Relaxed structures from a DFT study of these cases:
- a 2-atom Sn cluster on bare α-Al2O3(0001)
- a single Sn adatom on bare α-Al2O3(0001)
- a 3-atom Sn cluster on bare α-Al2O3(0001)
- a 4-atom Sn cluster on bare α-Al2O3(0001)
- a 5-atom Sn cluster on bare α-Al2O3(0001)
- a 6-atom Sn cluster on bare α-Al2O3(0001)

They can include metastable forms and reference structures, such as a clean host or a free molecule. Learned potentials proposed many of the starting structures, and made any amorphous part.

A slab (Al56O84Sn2), relaxed in r2SCAN+rVV10 with the first 35 atoms held:
142
Lattice="12.5758 0 0 -6.2879 10.891 0 0 0 25.3" pbc="T T F"
Al 0.001 0 2
Al 8.085 1.556 2
Al 3.594 3.112 2
Al -0.897 4.668 2
Al 7.187 6.224 2
Al 2.696 7.78 2
Al -1.796 9.336 2
O 11.002 0.59 2.137
O 1.299 1.069 2.137
O 3.871 1.453 2.137
O 6.511 2.146 2.137
O 9.383 2.625 2.137
O -0.621 3.009 2.137
O 2.019 3.702 2.137
O 4.892 4.181 2.137
O 7.464 4.565 2.137
O -2.472 5.258 2.137
O 0.401 5.737 2.137
O 2.972 6.121 2.137
O 5.612 6.814 2.137
O -4.091 7.293 2.137
O -1.519 7.677 2.137
O 1.121 8.369 2.137
O 3.994 8.848 2.137
O 6.565 9.233 2.137
O -3.37 9.925 2.137
O -0.498 10.404 2.137
O 2.074 10.789 2.137
Al 5.39 1.038 3.002
Al 0.899 2.593 3.002
Al 8.984 4.149 3.002
Al 4.492 5.705 3.002
Al 0.001 7.261 3.002
Al -4.49 8.817 3.002
Al 3.594 10.373 3.002
Al 2.698 0.519 3.283
Al 10.777 2.076 3.282
Al 6.289 3.63 3.285
Al 1.798 5.186 3.286
Al -2.693 6.743 3.285
Al 5.39 8.297 3.281
Al 0.899 9.855 3.286
O 4.277 0.061 4.28
O 6.788 0.56 4.277
O 9.594 0.935 4.28
O -0.214 1.626 4.271
O 2.301 2.119 4.281
O 5.103 2.486 4.276
O 7.871 3.173 4.282
O 10.386 3.674 4.285
O 0.61 4.048 4.287
O 3.375 4.731 4.282
O 5.894 5.227 4.281
O 8.7 5.603 4.282
O -1.114 6.287 4.289
O 1.399 6.784 4.284
O 4.206 7.155 4.28
O 6.977 7.842 4.279
O -3.088 8.337 4.288
O -0.289 8.711 4.289
O 2.479 9.395 4.282
O 4.994 9.894 4.273
O -4.777 10.269 4.277
Al -0.005 0.007 5.136
Al 8.081 1.551 5.176
Al 3.6 3.111 5.171
Al -0.898 4.67 5.183
Al 7.19 6.222 5.162
Al 2.696 7.775 5.166
Al -1.796 9.339 5.182
Al 5.392 1.032 5.584
Al 0.901 2.602 5.584
Al 8.986 4.144 5.585
Al 4.489 5.696 5.606
Al -0.002 7.264 5.591
Al -4.479 8.816 5.595
Al 3.584 10.382 5.606
O 11.195 0.482 6.448
O 8.354 0.11 6.458
O 1.121 0.972 6.457
O 3.882 1.652 6.476
O 6.679 2.028 6.478
O 9.201 2.528 6.48
O -0.606 3.214 6.489
O 2.191 3.593 6.484
O 4.703 4.065 6.455
O 7.476 4.77 6.467
O -2.305 5.144 6.491
O 0.218 5.651 6.494
O 2.987 6.343 6.484
O 5.802 6.717 6.459
O 8.284 7.203 6.504
O -1.516 7.88 6.496
O 1.297 8.259 6.487
O 3.816 8.745 6.46
O 6.566 9.432 6.458
O -3.188 9.815 6.469
O -0.682 10.31 6.489
Al 5.385 8.304 7.358
Al 2.702 0.512 7.461
Al 10.767 2.053 7.482
Al 6.282 3.621 7.46
Al 1.817 5.196 7.488
Al -2.709 6.747 7.496
Al 0.919 9.857 7.488
Al 0.002 0.012 7.678
Al 7.173 6.206 7.739
Al 2.702 7.796 7.748
Al 8.098 1.534 7.76
Al 3.597 3.116 7.751
Al -0.899 4.665 7.767
Al -1.805 9.33 7.768
O 6.968 0.441 8.636
O 9.614 1.097 8.602
O -0.385 1.507 8.617
O 2.471 1.996 8.611
O 5.11 2.691 8.624
O 7.684 3.069 8.614
O -2.018 3.548 8.63
O 0.624 4.26 8.635
O 3.204 4.635 8.626
O 6.044 5.104 8.563
O 8.685 5.804 8.636
O -1.303 6.194 8.636
O 1.599 6.684 8.64
O 4.262 7.341 8.606
O -2.952 8.238 8.646
O -0.274 8.915 8.628
O 2.341 9.316 8.617
O 5.164 9.813 8.603
O -4.79 10.455 8.579
O -2.205 10.855 8.632
Al 5.389 1.031 8.75
O 6.751 7.739 8.701
Al 0.903 2.599 8.756
Al 8.979 4.14 8.753
Al 0.01 7.255 8.751
Al -4.504 8.833 8.977
Al 4.504 5.628 9.078
Al 3.573 10.382 9.165
Sn 5.261 7.636 10.635
Sn 5.732 10.37 10.925

A slab (Al56O84Sn2), relaxed in r2SCAN+rVV10 with the first 35 atoms held:
142
Lattice="12.5758 0 0 -6.2879 10.891 0 0 0 25.3" pbc="T T F"
Al 0.001 0 2
Al 8.085 1.556 2
Al 3.594 3.112 2
Al -0.897 4.668 2
Al 7.187 6.224 2
Al 2.696 7.78 2
Al -1.796 9.336 2
O 11.002 0.59 2.137
O 1.299 1.069 2.137
O 3.871 1.453 2.137
O 6.511 2.146 2.137
O 9.383 2.625 2.137
O -0.621 3.009 2.137
O 2.019 3.702 2.137
O 4.892 4.181 2.137
O 7.464 4.565 2.137
O -2.472 5.258 2.137
O 0.401 5.737 2.137
O 2.972 6.121 2.137
O 5.612 6.814 2.137
O -4.091 7.293 2.137
O -1.519 7.677 2.137
O 1.121 8.369 2.137
O 3.994 8.848 2.137
O 6.565 9.233 2.137
O -3.37 9.925 2.137
O -0.498 10.404 2.137
O 2.074 10.789 2.137
Al 5.39 1.038 3.002
Al 0.899 2.593 3.002
Al 8.984 4.149 3.002
Al 4.492 5.705 3.002
Al 0.001 7.261 3.002
Al -4.49 8.817 3.002
Al 3.594 10.373 3.002
Al 2.691 0.517 3.285
Al 10.784 2.076 3.283
Al 6.293 3.636 3.279
Al 1.795 5.191 3.283
Al -2.695 6.74 3.286
Al 5.389 8.297 3.287
Al 0.901 9.847 3.283
O 4.277 0.062 4.294
O 6.792 0.566 4.281
O 9.606 0.926 4.268
O -0.203 1.614 4.283
O 2.322 2.107 4.299
O 5.092 2.482 4.285
O 7.859 3.161 4.282
O 10.385 3.669 4.278
O 0.617 4.041 4.28
O 3.374 4.74 4.274
O 5.888 5.227 4.274
O 8.693 5.598 4.275
O -1.11 6.293 4.275
O 1.396 6.793 4.274
O 4.205 7.161 4.282
O 6.971 7.843 4.28
O -3.094 8.339 4.281
O -0.295 8.73 4.294
O 2.481 9.397 4.28
O 4.998 9.894 4.286
O -4.778 10.268 4.284
Al 8.119 1.543 5.153
Al 3.593 3.15 5.165
Al -0.896 4.674 5.175
Al 7.183 6.222 5.166
Al 2.69 7.779 5.177
Al -1.818 9.322 5.197
Al -6.285 10.886 5.185
Al 5.392 1.028 5.513
Al 0.897 2.585 5.591
Al 8.995 4.151 5.611
Al 4.488 5.725 5.611
Al -0.003 7.269 5.592
Al -4.499 8.809 5.595
Al 3.605 10.361 5.593
O 9.18 2.503 6.444
O 4.706 4.067 6.448
O 7.457 4.773 6.44
O -2.279 5.159 6.445
O 8.374 0.105 6.457
O 11.176 0.479 6.485
O 1.125 0.97 6.494
O 6.621 2.019 6.511
O -0.611 3.212 6.472
O 2.212 3.57 6.463
O 0.219 5.647 6.472
O 2.96 6.342 6.452
O 5.799 6.696 6.477
O 8.299 7.189 6.478
O -1.512 7.897 6.487
O 1.29 8.268 6.481
O 3.812 8.747 6.486
O 6.572 9.433 6.491
O -3.206 9.804 6.483
O -0.684 10.368 6.527
O 3.984 1.623 6.608
Al 6.305 3.664 7.378
Al 2.674 0.495 7.535
Al 10.765 2.1 7.486
Al 1.791 5.203 7.463
Al -2.711 6.708 7.489
Al 5.384 8.269 7.494
Al 0.913 9.85 7.504
Al 8.105 1.553 7.723
Al 7.201 6.21 7.749
Al 3.577 3.157 7.769
Al -0.927 4.664 7.755
Al 2.704 7.767 7.76
Al -1.819 9.314 7.8
Al 6.271 10.887 7.766
Al 5.358 1.036 8.227
O 6.949 0.478 8.575
O 9.596 1.133 8.631
O -0.411 1.526 8.63
O 2.467 2.026 8.632
O 7.717 3.094 8.574
O 10.508 3.576 8.581
O 0.613 4.255 8.606
O 3.191 4.681 8.569
O 6.023 5.099 8.592
O 8.699 5.753 8.598
O -1.304 6.19 8.627
O 1.572 6.675 8.628
O 4.212 7.338 8.631
O 6.781 7.718 8.641
O -2.94 8.203 8.639
O -0.277 8.912 8.626
O 2.302 9.3 8.63
O 5.163 9.771 8.637
O -2.207 10.854 8.623
O 5.136 2.732 8.679
O -4.792 10.462 8.65
Al 0.883 2.6 8.782
Al -0.004 7.256 8.782
Al -4.509 8.801 8.8
Al 3.594 10.366 8.812
Al 4.434 5.721 9.128
Al 9.002 4.166 9.218
Sn 5.769 3.926 10.589
Sn 8.055 2.382 11.046

A slab (Al56O84Sn2), relaxed in PBEsol with the first 35 atoms held:
142
Lattice="12.5758 0 0 -6.2879 10.891 0 0 0 25.3" pbc="T T F"
Al 0.001 0 2
Al 8.085 1.556 2
Al 3.594 3.112 2
Al -0.897 4.668 2
Al 7.187 6.224 2
Al 2.696 7.78 2
Al -1.796 9.336 2
O 11.002 0.59 2.137
O 1.299 1.069 2.137
O 3.871 1.453 2.137
O 6.511 2.146 2.137
O 9.383 2.625 2.137
O -0.621 3.009 2.137
O 2.019 3.702 2.137
O 4.892 4.181 2.137
O 7.464 4.565 2.137
O -2.472 5.258 2.137
O 0.401 5.737 2.137
O 2.972 6.121 2.137
O 5.612 6.814 2.137
O -4.091 7.293 2.137
O -1.519 7.677 2.137
O 1.121 8.369 2.137
O 3.994 8.848 2.137
O 6.565 9.233 2.137
O -3.37 9.925 2.137
O -0.498 10.404 2.137
O 2.074 10.789 2.137
Al 5.39 1.038 3.002
Al 0.899 2.593 3.002
Al 8.984 4.149 3.002
Al 4.492 5.705 3.002
Al 0.001 7.261 3.002
Al -4.49 8.817 3.002
Al 3.594 10.373 3.002
Al 2.698 0.52 3.294
Al 10.777 2.075 3.293
Al 6.289 3.63 3.296
Al 1.798 5.187 3.297
Al -2.693 6.743 3.296
Al 5.39 8.297 3.293
Al 0.899 9.855 3.297
O 4.276 0.062 4.289
O 6.787 0.558 4.285
O 9.595 0.936 4.289
O -0.214 1.629 4.28
O 2.301 2.118 4.29
O 5.105 2.485 4.284
O 7.87 3.173 4.291
O 10.386 3.672 4.296
O 0.612 4.049 4.296
O 3.374 4.732 4.292
O 5.893 5.225 4.29
O 8.702 5.603 4.291
O -1.115 6.288 4.298
O 1.397 6.782 4.292
O 4.208 7.154 4.288
O 6.977 7.844 4.288
O -3.088 8.335 4.298
O -0.287 8.712 4.298
O 2.478 9.397 4.29
O 4.993 9.892 4.282
O -4.774 10.269 4.287
Al -0.005 0.008 5.147
Al 8.08 1.55 5.189
Al 3.6 3.111 5.185
Al -0.898 4.67 5.197
Al 7.19 6.222 5.174
Al 2.696 7.775 5.177
Al -1.796 9.34 5.196
Al 5.392 1.032 5.596
Al 0.902 2.602 5.595
Al 8.986 4.143 5.597
Al 4.489 5.696 5.619
Al -0.003 7.265 5.603
Al -4.479 8.815 5.608
Al 3.584 10.382 5.62
O 8.353 0.111 6.475
O 11.196 0.485 6.463
O 1.122 0.974 6.477
O 3.883 1.652 6.497
O 6.677 2.027 6.5
O 9.202 2.529 6.501
O -0.604 3.212 6.512
O 2.189 3.592 6.505
O 4.704 4.064 6.472
O 7.478 4.768 6.487
O -2.307 5.143 6.512
O 0.217 5.654 6.515
O 2.984 6.342 6.499
O 5.804 6.716 6.474
O 8.284 7.202 6.521
O -1.515 7.879 6.517
O 1.294 8.26 6.506
O 3.816 8.744 6.474
O 6.567 9.433 6.474
O -3.188 9.815 6.488
O -0.682 10.313 6.511
Al 5.385 8.302 7.383
Al 2.702 0.512 7.488
Al 10.767 2.049 7.51
Al 6.281 3.621 7.487
Al 1.819 5.198 7.515
Al -2.712 6.748 7.523
Al 0.921 9.858 7.515
Al 0 0.011 7.701
Al 8.099 1.531 7.786
Al 3.599 3.119 7.777
Al -0.9 4.666 7.793
Al 7.171 6.207 7.762
Al 2.703 7.797 7.77
Al -1.807 9.33 7.794
O 9.616 1.099 8.638
O 2.479 1.991 8.644
O 7.676 3.063 8.647
O 6.05 5.099 8.598
O 4.261 7.344 8.63
O 2.335 9.313 8.65
O 5.167 9.805 8.626
O -4.791 10.466 8.615
O 6.976 0.435 8.673
Al 5.389 1.03 8.732
O -0.393 1.5 8.655
Al 0.903 2.602 8.734
O 5.111 2.701 8.661
O -2.011 3.541 8.664
Al 8.979 4.141 8.733
O 0.626 4.272 8.668
O 3.198 4.634 8.661
O 8.684 5.814 8.669
O -1.314 6.192 8.669
O 1.607 6.681 8.673
Al 0.009 7.255 8.732
O 6.743 7.736 8.726
O -2.948 8.234 8.681
O -0.273 8.925 8.661
O -2.215 10.851 8.668
Al -4.508 8.833 9.004
Al 4.505 5.631 9.114
Al 3.576 10.377 9.204
Sn 5.262 7.647 10.675
Sn 5.771 10.379 10.934

A slab (Al56O84Sn2), relaxed in rev-vdW-DF2 with the first 35 atoms held:
142
Lattice="12.5758 0 0 -6.2879 10.891 0 0 0 25.3" pbc="T T F"
Al 0.001 0 2
Al 8.085 1.556 2
Al 3.594 3.112 2
Al -0.897 4.668 2
Al 7.187 6.224 2
Al 2.696 7.78 2
Al -1.796 9.336 2
O 11.002 0.59 2.137
O 1.299 1.069 2.137
O 3.871 1.453 2.137
O 6.511 2.146 2.137
O 9.383 2.625 2.137
O -0.621 3.009 2.137
O 2.019 3.702 2.137
O 4.892 4.181 2.137
O 7.464 4.565 2.137
O -2.472 5.258 2.137
O 0.401 5.737 2.137
O 2.972 6.121 2.137
O 5.612 6.814 2.137
O -4.091 7.293 2.137
O -1.519 7.677 2.137
O 1.121 8.369 2.137
O 3.994 8.848 2.137
O 6.565 9.233 2.137
O -3.37 9.925 2.137
O -0.498 10.404 2.137
O 2.074 10.789 2.137
Al 5.39 1.038 3.002
Al 0.899 2.593 3.002
Al 8.984 4.149 3.002
Al 4.492 5.705 3.002
Al 0.001 7.261 3.002
Al -4.49 8.817 3.002
Al 3.594 10.373 3.002
Al 2.698 0.52 3.301
Al 10.777 2.076 3.301
Al 6.289 3.63 3.303
Al 1.798 5.187 3.304
Al -2.693 6.743 3.304
Al 5.39 8.297 3.3
Al 0.899 9.854 3.305
O 4.275 0.062 4.299
O 6.788 0.557 4.296
O 9.596 0.936 4.299
O -0.215 1.627 4.29
O 2.301 2.117 4.3
O 5.105 2.487 4.294
O 7.869 3.174 4.3
O 10.387 3.672 4.305
O 0.612 4.05 4.306
O 3.373 4.732 4.301
O 5.894 5.225 4.299
O 8.702 5.604 4.301
O -1.116 6.287 4.307
O 1.399 6.781 4.302
O 4.208 7.156 4.299
O 6.975 7.843 4.298
O -3.088 8.335 4.307
O -0.287 8.713 4.308
O 2.477 9.397 4.301
O 4.994 9.892 4.292
O -4.774 10.27 4.296
Al -0.004 0.007 5.16
Al 8.08 1.552 5.2
Al 3.6 3.111 5.196
Al -0.898 4.67 5.208
Al 7.189 6.221 5.188
Al 2.696 7.775 5.191
Al -1.795 9.339 5.207
Al 5.392 1.032 5.616
Al 0.901 2.602 5.614
Al 8.986 4.144 5.616
Al 4.489 5.697 5.635
Al -0.002 7.264 5.623
Al -4.479 8.814 5.624
Al 3.584 10.382 5.635
O 8.352 0.109 6.496
O 11.194 0.486 6.486
O 1.123 0.971 6.496
O 3.879 1.652 6.514
O 6.68 2.031 6.516
O 9.203 2.527 6.517
O -0.609 3.21 6.529
O 2.19 3.595 6.521
O 4.706 4.065 6.492
O 7.474 4.769 6.504
O -2.304 5.147 6.529
O 0.22 5.648 6.531
O 2.984 6.341 6.52
O 5.801 6.718 6.496
O 8.287 7.201 6.54
O -1.518 7.879 6.533
O 1.296 8.262 6.524
O 3.817 8.745 6.498
O 6.565 9.431 6.494
O -3.189 9.818 6.507
O -0.68 10.309 6.527
Al 5.386 8.303 7.41
Al 2.701 0.512 7.505
Al 10.766 2.053 7.525
Al 6.282 3.623 7.504
Al 1.817 5.197 7.53
Al -2.71 6.747 7.539
Al 0.918 9.857 7.532
Al 0 0.009 7.723
Al 8.098 1.535 7.806
Al 3.597 3.117 7.796
Al -0.9 4.667 7.811
Al 7.172 6.208 7.787
Al 2.703 7.797 7.796
Al -1.805 9.329 7.814
O 6.046 5.102 8.625
O -4.791 10.459 8.641
O 6.973 0.439 8.699
O 9.614 1.102 8.662
O -0.389 1.501 8.684
O 2.476 1.993 8.674
O 5.109 2.697 8.688
O 7.68 3.066 8.678
O -2.012 3.546 8.694
O 0.623 4.267 8.697
O 3.199 4.633 8.684
O 8.685 5.809 8.698
O -1.308 6.192 8.698
O 1.603 6.682 8.703
O 4.26 7.343 8.667
O -2.946 8.236 8.706
O -0.275 8.921 8.692
O 2.335 9.315 8.678
O 5.164 9.811 8.662
O -2.211 10.851 8.696
Al 5.388 1.031 8.832
Al 0.903 2.601 8.826
Al 8.98 4.14 8.835
Al 0.009 7.256 8.836
O 6.752 7.738 8.757
Al -4.5 8.832 9.06
Al 4.502 5.629 9.153
Al 3.57 10.382 9.235
Sn 5.267 7.65 10.741
Sn 5.784 10.422 10.992

A slab (Al56O84Sn3), relaxed in r2SCAN+rVV10 with the first 35 atoms held:
143
Lattice="12.5758 0 0 -6.2879 10.891 0 0 0 25.3" pbc="T T F"
Al 0.001 0 2
Al 8.085 1.556 2
Al 3.594 3.112 2
Al -0.897 4.668 2
Al 7.187 6.224 2
Al 2.696 7.78 2
Al -1.796 9.336 2
O 11.002 0.59 2.137
O 1.299 1.069 2.137
O 3.871 1.453 2.137
O 6.511 2.146 2.137
O 9.383 2.625 2.137
O -0.621 3.009 2.137
O 2.019 3.702 2.137
O 4.892 4.181 2.137
O 7.464 4.565 2.137
O -2.472 5.258 2.137
O 0.401 5.737 2.137
O 2.972 6.121 2.137
O 5.612 6.814 2.137
O -4.091 7.293 2.137
O -1.519 7.677 2.137
O 1.121 8.369 2.137
O 3.994 8.848 2.137
O 6.565 9.233 2.137
O -3.37 9.925 2.137
O -0.498 10.404 2.137
O 2.074 10.789 2.137
Al 5.39 1.038 3.002
Al 0.899 2.593 3.002
Al 8.984 4.149 3.002
Al 4.492 5.705 3.002
Al 0.001 7.261 3.002
Al -4.49 8.817 3.002
Al 3.594 10.373 3.002
Al 2.693 0.522 3.28
Al 10.778 2.073 3.28
Al 6.288 3.63 3.284
Al 1.801 5.18 3.281
Al -2.701 6.742 3.278
Al 5.395 8.297 3.282
Al 0.902 9.86 3.277
O 4.276 0.072 4.268
O 6.79 0.556 4.277
O 9.588 0.927 4.275
O -0.218 1.624 4.279
O 2.292 2.128 4.274
O 5.101 2.493 4.279
O 7.874 3.174 4.272
O 10.382 3.669 4.276
O 0.603 4.065 4.295
O 3.379 4.731 4.28
O 5.896 5.228 4.283
O 8.698 5.598 4.275
O -1.108 6.283 4.286
O 1.405 6.795 4.289
O 4.214 7.154 4.276
O 6.98 7.838 4.279
O -3.071 8.334 4.288
O -0.293 8.709 4.279
O 2.467 9.377 4.297
O 4.985 9.895 4.275
O -4.776 10.267 4.277
Al 12.572 -0.001 5.171
Al 8.081 1.559 5.171
Al 3.59 3.113 5.183
Al -0.924 4.652 5.191
Al 7.195 6.219 5.183
Al 2.733 7.758 5.187
Al -1.8 9.37 5.152
Al -0.001 7.26 5.493
Al 5.394 1.058 5.614
Al 0.9 2.605 5.588
Al 8.971 4.141 5.587
Al 4.508 5.693 5.594
Al -4.501 8.809 5.613
Al 3.591 10.37 5.585
O 3.857 1.661 6.45
O 6.708 2.051 6.447
O 6.548 9.447 6.446
O -3.17 9.804 6.448
O 8.367 0.1 6.462
O 11.169 0.478 6.474
O 1.109 0.975 6.459
O 9.204 2.527 6.476
O -0.608 3.237 6.483
O 2.194 3.596 6.484
O 4.712 4.077 6.486
O 7.476 4.769 6.487
O -2.3 5.135 6.467
O 0.216 5.722 6.541
O 2.994 6.333 6.471
O 5.794 6.703 6.48
O 8.319 7.18 6.461
O 3.781 8.746 6.487
O -0.697 10.295 6.459
O -1.439 7.855 6.55
O 1.188 8.228 6.568
Al 2.677 0.518 7.42
Al 10.775 2.067 7.477
Al 6.285 3.61 7.495
Al 1.835 5.171 7.521
Al -2.718 6.719 7.469
Al 5.42 8.298 7.49
Al 0.889 9.914 7.458
Al 8.065 1.564 7.749
Al -1.828 9.377 7.727
Al 6.299 10.87 7.748
Al 3.627 3.072 7.772
Al -0.91 4.662 7.803
Al 7.19 6.244 7.769
Al 2.718 7.772 7.802
Al 0.018 7.249 8.12
O 4.088 0.016 8.607
O 6.921 0.462 8.569
O 9.589 1.139 8.616
O -0.396 1.511 8.613
O 2.462 1.982 8.607
O 5.136 2.635 8.619
O 7.685 3.074 8.639
O -2.028 3.551 8.639
O 0.625 4.236 8.627
O 3.223 4.609 8.639
O 6.079 5.114 8.632
O 8.711 5.806 8.632
O -1.302 6.228 8.586
O 1.57 6.668 8.596
O 4.238 7.354 8.641
O 6.822 7.781 8.604
O -2.941 8.248 8.611
O 2.282 9.322 8.614
O 5.164 9.783 8.627
O -4.745 10.431 8.566
O -0.304 8.918 8.653
Al 0.896 2.582 8.806
Al 8.975 4.145 8.806
Al 4.507 5.694 8.819
Al 3.591 10.379 8.793
Al 5.429 1.044 9.238
Al -4.529 8.831 9.212
Sn 3.378 0.037 10.85
Sn -2.631 7.837 10.915
Sn -0.119 9.482 10.866

A slab (Al56O84Sn3), relaxed in r2SCAN+rVV10 with the first 35 atoms held:
143
Lattice="12.5758 0 0 -6.2879 10.891 0 0 0 25.3" pbc="T T F"
Al 0.001 0 2
Al 8.085 1.556 2
Al 3.594 3.112 2
Al -0.897 4.668 2
Al 7.187 6.224 2
Al 2.696 7.78 2
Al -1.796 9.336 2
O 11.002 0.59 2.137
O 1.299 1.069 2.137
O 3.871 1.453 2.137
O 6.511 2.146 2.137
O 9.383 2.625 2.137
O -0.621 3.009 2.137
O 2.019 3.702 2.137
O 4.892 4.181 2.137
O 7.464 4.565 2.137
O -2.472 5.258 2.137
O 0.401 5.737 2.137
O 2.972 6.121 2.137
O 5.612 6.814 2.137
O -4.091 7.293 2.137
O -1.519 7.677 2.137
O 1.121 8.369 2.137
O 3.994 8.848 2.137
O 6.565 9.233 2.137
O -3.37 9.925 2.137
O -0.498 10.404 2.137
O 2.074 10.789 2.137
Al 5.39 1.038 3.002
Al 0.899 2.593 3.002
Al 8.984 4.149 3.002
Al 4.492 5.705 3.002
Al 0.001 7.261 3.002
Al -4.49 8.817 3.002
Al 3.594 10.373 3.002
Al 2.695 0.52 3.281
Al 10.78 2.075 3.286
Al 6.288 3.63 3.285
Al 1.796 5.186 3.284
Al -2.692 6.74 3.283
Al 5.391 8.299 3.282
Al 0.898 9.855 3.282
O 4.277 0.063 4.279
O 6.79 0.563 4.283
O 9.591 0.935 4.286
O -0.213 1.62 4.274
O 2.299 2.118 4.275
O 5.106 2.492 4.284
O 7.87 3.176 4.285
O 10.384 3.673 4.287
O 0.61 4.042 4.275
O 3.381 4.728 4.283
O 5.895 5.229 4.287
O 8.695 5.601 4.286
O -1.115 6.286 4.282
O 1.404 6.786 4.281
O 4.208 7.155 4.277
O 6.972 7.836 4.284
O -3.093 8.336 4.274
O -0.287 8.71 4.275
O 2.482 9.403 4.276
O 4.994 9.894 4.28
O -4.78 10.268 4.274
Al 2.701 7.785 5.148
Al -1.796 9.329 5.148
Al -0.001 0.004 5.165
Al 8.081 1.561 5.174
Al 3.589 3.107 5.173
Al -0.893 4.668 5.178
Al 7.19 6.221 5.182
Al 5.387 1.041 5.599
Al 0.894 2.599 5.581
Al 8.989 4.15 5.59
Al 4.491 5.701 5.58
Al -0.002 7.252 5.613
Al -4.493 8.812 5.577
Al 3.602 10.378 5.604
O 8.362 0.104 6.48
O 11.189 0.489 6.457
O 1.117 0.98 6.468
O 3.871 1.673 6.458
O 6.689 2.022 6.492
O 9.197 2.527 6.489
O -0.608 3.212 6.485
O 2.186 3.592 6.479
O 4.71 4.09 6.488
O 7.478 4.769 6.49
O -2.299 5.149 6.49
O 0.212 5.62 6.452
O 2.983 6.33 6.471
O 5.771 6.698 6.495
O 8.3 7.204 6.493
O -1.509 7.898 6.478
O 1.3 8.283 6.459
O 3.797 8.745 6.471
O 6.579 9.437 6.466
O -3.199 9.809 6.455
O -0.674 10.288 6.459
Al 2.696 0.526 7.447
Al 0.896 9.859 7.388
Al 10.78 2.067 7.478
Al 6.289 3.616 7.487
Al 1.774 5.201 7.473
Al -2.665 6.745 7.502
Al 5.379 8.314 7.468
Al -0.001 0.006 7.736
Al 2.671 7.775 7.706
Al -1.805 9.328 7.704
Al 8.091 1.538 7.765
Al 3.589 3.115 7.753
Al -0.893 4.69 7.765
Al 7.192 6.223 7.766
O -2.185 10.866 8.543
O 6.929 0.416 8.637
O 9.603 1.11 8.625
O -0.399 1.519 8.625
O 2.475 2.002 8.62
O 5.105 2.695 8.633
O 7.686 3.062 8.639
O -2.015 3.561 8.623
O 0.621 4.258 8.635
O 3.183 4.646 8.614
O 6.067 5.114 8.628
O 8.714 5.809 8.633
O -1.26 6.224 8.618
O 1.528 6.701 8.559
O 4.174 7.378 8.647
O 6.774 7.747 8.626
O -2.909 8.247 8.632
O 2.308 9.316 8.649
O 5.172 9.789 8.578
O -4.763 10.478 8.6
Al 0.898 2.596 8.744
Al 4.488 5.709 8.713
Al -4.5 8.818 8.726
O -0.277 8.907 8.683
Al 8.983 4.145 8.752
Al 5.345 1.057 8.976
Al 3.659 10.389 9.056
Al 0.02 7.204 9.225
Sn -0.25 9.883 10.675
Sn 2.719 8.728 10.964
Sn 0.532 7.541 12.12
